Relaxed surfaces of BaCa11N6 (C2/m)

Miller indices refer to the conventional cell with roughly a = 32.2 Å, b = 7.4 Å, c = 7.3 Å, beta = 103.2°. A slab's termination, or an adsorbate's site, needn't be the most stable one. Unless it was free, the lattice is the bulk crystal's, which may come from another functional.

A (100) slab with BaCa9N4 beyond the crystal's formula (Ba4Ca42N22), relaxed in r2SCAN+rVV10:
68
Lattice="7.3469 0 0 0 7.3505 0 0 0 46.9982" pbc="T T F"
Ba 6.814 0 7.872
N 7.274 0 10.266
Ca 1.858 1.559 10.366
Ca 1.858 5.791 10.366
Ca 5.344 1.642 10.74
Ca 5.344 5.709 10.74
N 3.554 0 10.761
Ca 7.084 0 12.939
Ca 3.85 0 13.08
N 5.513 1.827 13.097
N 5.513 5.524 13.097
Ca 7.12 3.675 13.248
Ca 3.872 3.675 13.26
Ca 5.506 2.074 15.529
Ca 5.506 5.276 15.529
N 3.666 3.675 15.657
N 7.327 3.675 15.679
Ca 1.82 2.071 15.805
Ca 1.82 5.28 15.805
Ca 0.216 3.675 18.095
Ca 3.435 3.675 18.076
N 1.827 1.829 18.214
N 1.827 5.522 18.214
Ca 0.201 0 18.322
Ca 3.435 0 18.379
Ca 1.794 1.613 20.589
Ca 1.794 5.737 20.589
N 7.313 0 20.716
N 3.637 0 20.905
Ca 5.515 1.6 20.994
Ca 5.515 5.75 20.994
Ca 3.977 0 23.339
Ba 0.039 0 23.429
N 5.501 1.838 23.499
N 5.501 5.513 23.499
Ba 3.617 3.675 23.57
Ca 7.026 3.675 23.66
Ca 5.488 2.075 26.004
Ca 5.488 5.276 26.004
N 0.019 3.675 26.093
N 3.69 3.675 26.282
Ca 1.862 2.062 26.409
Ca 1.862 5.289 26.409
Ca 0.221 3.675 28.62
Ca 3.455 3.675 28.676
N 1.829 1.847 28.784
N 1.829 5.504 28.784
Ca 0.221 0 28.922
Ca 3.441 0 28.903
Ca 1.836 1.604 31.194
Ca 1.836 5.746 31.194
N 3.676 0 31.319
N 7.337 0 31.341
Ca 5.497 1.601 31.469
Ca 5.497 5.75 31.469
Ca 7.131 0 33.739
Ca 3.883 0 33.75
N 5.489 1.849 33.901
Ca 7.153 3.675 33.918
N 5.489 5.502 33.901
Ca 3.919 3.675 34.059
N 0.102 3.675 36.237
Ca 5.659 2.034 36.258
Ca 5.659 5.317 36.258
Ca 1.798 2.116 36.632
Ca 1.798 5.234 36.632
N 3.729 3.675 36.732
Ba 4.189 3.675 39.126

A (100) slab with Ba4 beyond the crystal's formula (Ba8Ca44N24), relaxed in r2SCAN+rVV10:
76
Lattice="7.3505 0 0 0 14.6938 0 0 0 31.7891" pbc="T T F"
Ba 0 0.327 7.334
Ba 0 7.572 7.5
Ba 3.675 3.618 8.025
Ba 3.675 11.121 8.002
Ca 0 10.721 8.234
Ca 3.675 7.765 8.349
N 1.803 9.263 8.317
N 5.548 9.263 8.317
N 3.675 3.636 10.564
Ca 2.079 9.274 10.645
Ca 5.271 9.274 10.645
Ca 2.111 1.77 10.722
Ca 5.24 1.77 10.722
N 3.675 7.358 10.746
Ca 2.053 5.543 10.843
Ca 5.298 5.543 10.843
N 3.675 11.149 10.805
Ca 2.075 12.982 11.003
Ca 5.276 12.982 11.003
N 3.675 0.123 11.105
Ca 3.675 3.903 13.14
Ca 3.675 7.109 13.144
Ca 3.675 11.305 13.212
N 1.845 5.468 13.254
N 5.506 5.468 13.254
Ca 0 7.092 13.416
N 1.828 12.883 13.421
N 5.522 12.883 13.421
Ca 3.675 14.489 13.388
Ca 0 3.872 13.457
Ca 0 11.29 13.485
Ca 0 14.486 13.553
Ca 1.606 5.492 15.703
Ca 5.744 5.492 15.703
N 0 7.318 15.818
Ca 1.59 12.854 15.813
Ca 5.761 12.854 15.813
N 0 3.673 15.895
N 0 11.02 15.895
N 0 0.029 15.971
Ca 1.59 9.187 15.976
Ca 5.761 9.187 15.976
Ca 1.606 1.855 16.086
Ca 5.744 1.855 16.086
Ca 0 7.554 18.236
Ca 0 3.475 18.332
Ca 0 10.75 18.304
Ca 0 0.255 18.373
Ca 3.675 7.552 18.401
N 1.828 9.157 18.368
N 5.522 9.157 18.368
N 1.845 1.879 18.535
N 5.506 1.879 18.535
Ca 3.675 0.238 18.645
Ca 3.675 3.444 18.649
Ca 3.675 10.735 18.577
N 3.675 7.224 20.684
Ca 2.075 9.059 20.786
Ca 5.276 9.059 20.786
Ca 2.053 1.804 20.946
Ca 5.298 1.804 20.946
N 3.675 10.891 20.984
N 3.675 14.683 21.043
Ca 2.111 5.577 21.067
Ca 5.24 5.577 21.067
Ca 2.079 12.766 21.144
Ca 5.271 12.766 21.144
N 3.675 3.711 21.225
Ca 3.675 14.276 23.44
N 1.803 12.778 23.472
N 5.548 12.778 23.472
Ca 0 11.32 23.555
Ba 3.675 3.729 23.764
Ba 3.675 10.92 23.787
Ba 0 14.468 24.289
Ba 0 7.02 24.455

A (100) slab with Ca18N8 beyond the crystal's formula (Ba6Ca84N44), relaxed in r2SCAN+rVV10:
134
Lattice="7.3505 0 0 0 14.6938 0 0 0 46.9982" pbc="T T F"
Ba 0 0.458 7.907
N 0 0.039 10.28
Ca 1.514 5.576 10.387
Ca 5.837 5.576 10.387
Ca 1.565 12.782 10.42
Ca 5.785 12.782 10.42
Ca 1.644 2.014 10.719
Ca 5.706 2.014 10.719
N 0 3.761 10.713
N 0 7.32 10.726
Ca 1.565 9.2 10.691
Ca 5.786 9.2 10.691
N 0 11.119 10.753
Ca 0 0.27 12.914
Ca 0 3.501 13.044
Ca 0 7.598 13.036
N 1.83 1.847 13.08
N 5.52 1.847 13.08
N 1.846 9.196 13.13
N 5.505 9.196 13.13
Ca 0 10.801 13.052
Ca 3.675 0.234 13.242
Ca 3.675 7.604 13.228
Ca 3.675 10.803 13.22
Ca 3.675 3.476 13.26
Ca 2.071 1.847 15.52
Ca 5.279 1.847 15.52
Ca 2.085 9.204 15.523
Ca 5.265 9.204 15.523
N 3.675 0.032 15.67
N 3.675 3.68 15.658
N 3.675 7.358 15.689
N 3.675 11.049 15.664
Ca 2.076 5.527 15.813
Ca 5.274 5.527 15.813
Ca 2.074 12.876 15.789
Ca 5.276 12.876 15.789
Ca 3.675 3.91 18.081
Ca 3.675 7.134 18.096
Ca 3.675 11.269 18.069
Ca 3.675 14.484 18.082
N 1.828 5.518 18.22
N 5.522 5.518 18.22
N 1.826 12.874 18.208
N 5.524 12.874 18.208
Ca 0 7.146 18.324
Ca 0 14.498 18.316
Ca 0 3.911 18.384
Ca 0 11.266 18.375
Ca 1.613 5.554 20.592
Ca 5.737 5.554 20.592
Ca 1.614 12.904 20.583
Ca 5.737 12.904 20.583
N 0 0.036 20.715
N 0 7.383 20.717
N 0 3.71 20.909
N 0 11.061 20.902
Ca 1.6 1.831 20.995
Ca 5.75 1.831 20.995
Ca 1.6 9.182 20.993
Ca 5.751 9.182 20.993
Ca 0 3.368 23.341
Ca 0 10.72 23.336
Ba 0 7.311 23.428
Ba 0 14.653 23.428
N 1.838 1.842 23.501
N 5.513 1.842 23.501
N 1.838 9.196 23.497
N 5.513 9.196 23.497
Ba 3.675 3.726 23.57
Ba 3.675 11.079 23.57
Ca 3.675 0.317 23.662
Ca 3.675 7.67 23.657
Ca 2.075 1.855 26.006
Ca 5.275 1.855 26.006
Ca 2.075 9.206 26.003
Ca 5.275 9.206 26.003
N 3.675 7.327 26.089
N 3.675 14.671 26.096
N 3.675 3.654 26.281
N 3.675 11.002 26.284
Ca 2.062 5.484 26.406
Ca 5.289 5.484 26.406
Ca 2.062 12.827 26.415
Ca 5.289 12.827 26.415
Ca 3.675 7.126 28.614
Ca 3.675 14.465 28.623
Ca 3.675 3.892 28.675
Ca 3.675 11.233 28.682
N 1.847 5.52 28.778
N 5.503 5.52 28.778
N 1.849 12.857 28.791
N 5.501 12.857 28.791
Ca 0 3.903 28.902
Ca 0 7.128 28.918
Ca 0 11.248 28.916
Ca 0 14.463 28.929
Ca 1.599 5.511 31.185
Ca 5.751 5.511 31.185
Ca 1.601 12.856 31.209
Ca 5.749 12.856 31.209
N 0 3.68 31.309
N 0 7.358 31.341
N 0 11.006 31.329
N 0 14.683 31.334
Ca 1.59 1.834 31.475
Ca 5.761 1.834 31.475
Ca 1.604 9.191 31.479
Ca 5.747 9.191 31.479
Ca 0 7.562 33.739
Ca 0 0.234 33.778
Ca 0 3.434 33.77
Ca 0 10.804 33.756
Ca 3.675 0.237 33.946
N 1.829 1.841 33.868
N 5.521 1.841 33.868
N 1.845 9.19 33.919
N 5.505 9.19 33.919
Ca 3.675 3.44 33.962
Ca 3.675 7.537 33.955
Ca 3.675 10.768 34.084
N 3.675 14.613 36.245
Ca 2.11 1.838 36.307
Ca 5.24 1.838 36.307
N 3.675 3.718 36.272
N 3.675 7.277 36.285
Ca 2.031 9.023 36.279
Ca 5.319 9.023 36.279
Ca 2.161 5.462 36.611
Ca 5.189 5.462 36.611
Ca 2.11 12.95 36.578
Ca 5.24 12.95 36.578
N 3.675 10.999 36.718
Ba 3.675 10.58 39.091
